Relaxed structures: R-3c GaF3(10-14) on Pnma P2O5(100)

1 cell of GaF3(10-14) on 1 of P2O5(100), with [1-210] along [010]; the film is strained by +1.2% and −0.1% in the plane and −0.2% along its normal. The learned potential PET-MAD placed the film on the substrate, for up to three pairs of terminations. DFT then relaxed up to 6 Å on each side of the interface, with the rest of the substrate held and the rest of the film rigid, and the same atoms of each slab alone.

The interface (42 F, 14 Ga, 40 O and 16 P atoms), relaxed in r2SCAN+rVV10:
112
Lattice="4.8876 0 0 0 7.0947 0 0 0 51.2" pbc="T T F"
O 3.651 6.561 6.881
P 3.666 5.934 8.175
O 0.006 4.971 8.457
O 2.451 4.96 8.473
O 3.665 2.228 8.581
P 1.223 4.912 9.464
O 3.667 6.874 9.459
P 3.665 1.339 9.717
O 1.217 3.374 9.815
O 1.219 5.878 10.539
O 0.008 1.429 10.708
O 2.433 1.428 10.707
P 1.22 2.371 11.025
O 3.665 4.155 11.376
O 1.221 2.894 12.382
P 3.666 4.648 12.745
O 2.451 5.58 13.092
O 4.88 5.58 13.092
O 3.666 1.127 13.175
O 3.666 3.616 13.923
P 1.222 5.626 14.072
P 3.666 2.079 14.257
O 1.222 0.069 14.405
O 0.007 2.033 15.237
O 2.437 2.033 15.237
O 1.222 4.675 15.154
P 1.222 1.107 15.577
O 3.666 6.475 15.905
O 1.222 0.62 16.947
P 3.666 5.988 17.275
O 2.451 5.062 17.615
O 4.88 5.062 17.615
O 3.666 2.42 17.698
O 3.666 7.026 18.446
P 1.222 5.016 18.595
P 3.666 1.468 18.78
O 1.222 3.479 18.929
O 1.222 5.967 19.677
O 0.007 1.515 19.76
O 2.437 1.515 19.76
P 1.222 2.446 20.109
O 3.675 4.197 20.468
O 1.222 2.93 21.481
P 3.669 4.712 21.828
O 2.451 5.645 22.147
O 4.876 5.66 22.162
O 3.668 1.196 22.274
O 3.656 3.691 23.024
P 1.227 5.727 23.146
O 1.248 0.194 23.41
P 3.684 2.151 23.356
O 0.039 2.124 24.325
O 1.22 4.824 24.267
O 2.494 2.079 24.395
P 1.246 1.177 24.642
F 3.693 6.793 25.622
O 1.218 0.528 25.944
F 1.204 3.154 26.436
Ga 4.602 0.076 27.139
F 3.941 1.899 27.167
F 0.272 5.365 27.335
Ga 4.769 3.549 27.533
F 3.143 4.069 28.32
F 1.012 0.601 28.443
F 3.471 6.823 28.636
F 0.678 3.22 29.157
Ga 2.175 0.247 29.879
F 2.881 2.005 29.91
Ga 2.267 3.78 29.993
F 1.602 5.539 29.956
F 0.731 0.809 30.948
F 3.809 4.331 30.898
F 3.204 7.018 31.463
F 1.365 3.475 31.631
Ga 4.684 0.465 32.532
F 4.043 2.236 32.542
Ga 4.68 4.009 32.535
F 0.428 5.783 32.534
F 1.362 1.016 33.46
F 3.115 4.556 33.458
F 3.798 0.189 34.185
F 0.681 3.724 34.185
Ga 2.236 0.727 35.118
F 2.872 2.501 35.117
Ga 2.24 4.277 35.115
F 1.599 6.048 35.125
F 0.671 1.274 36.041
F 3.806 4.829 36.042
F 3.125 0.443 36.768
F 1.354 4.002 36.767
Ga 4.684 0.996 37.698
F 4.043 2.766 37.708
Ga 4.68 4.54 37.701
F 0.428 6.314 37.7
F 1.362 1.547 38.625
F 3.115 5.087 38.624
F 3.814 0.699 39.356
F 0.664 4.238 39.355
F 2.871 3.027 40.247
F 1.605 6.575 40.241
Ga 2.263 1.24 40.27
Ga 2.211 4.788 40.267
F 0.754 1.85 41.196
F 3.725 5.402 41.184
F 3.126 0.956 41.964
F 1.346 4.507 41.96
F 4.034 3.263 42.671
F 0.456 6.806 42.67
Ga 4.721 1.493 42.795
Ga 4.638 5.048 42.786
F 0.596 1.802 44.311
F 3.817 5.38 44.27

The strained slab of R-3c GaF3(10-14) alone (42 F and 14 Ga atoms), relaxed in r2SCAN+rVV10:
56
Lattice="4.8876 0 0 0 7.0947 0 0 0 32" pbc="T T F"
F 0.579 3.202 6.837
F 3.806 6.705 6.905
Ga 4.72 3.511 8.361
Ga 4.642 7.048 8.376
F 4.039 1.739 8.479
F 0.46 5.289 8.487
F 1.36 0.5 9.189
F 3.124 4.051 9.187
F 0.755 3.152 9.952
F 3.734 6.698 9.975
Ga 2.217 0.22 10.881
F 2.876 1.983 10.909
Ga 2.26 3.767 10.878
F 1.603 5.53 10.915
F 0.674 0.769 11.8
F 3.803 4.311 11.8
F 1.339 3.457 12.512
F 3.133 7.009 12.519
Ga 4.685 0.464 13.448
F 0.429 5.782 13.449
F 4.043 2.235 13.457
Ga 4.681 4.008 13.451
F 1.363 1.016 14.375
F 3.116 4.556 14.373
F 3.799 0.188 15.1
F 0.682 3.724 15.101
Ga 2.237 0.726 16.034
F 2.873 2.501 16.032
Ga 2.241 4.277 16.031
F 1.6 6.048 16.04
F 0.672 1.274 16.956
F 3.806 4.828 16.958
F 3.126 0.442 17.683
F 1.355 4.001 17.683
Ga 4.685 0.995 18.614
F 4.043 2.766 18.623
Ga 4.681 4.539 18.616
F 0.429 6.313 18.615
F 1.363 1.546 19.541
F 3.116 5.087 19.539
F 3.815 0.698 20.271
F 0.665 4.238 20.27
Ga 2.264 1.24 21.185
F 2.872 3.027 21.163
Ga 2.212 4.788 21.183
F 1.606 6.574 21.157
F 0.754 1.849 22.111
F 3.726 5.401 22.1
F 3.127 0.956 22.88
F 1.347 4.506 22.875
F 4.035 3.262 23.587
F 0.456 6.806 23.585
Ga 4.721 1.492 23.71
Ga 4.639 5.047 23.701
F 0.597 1.802 25.226
F 3.818 5.379 25.185
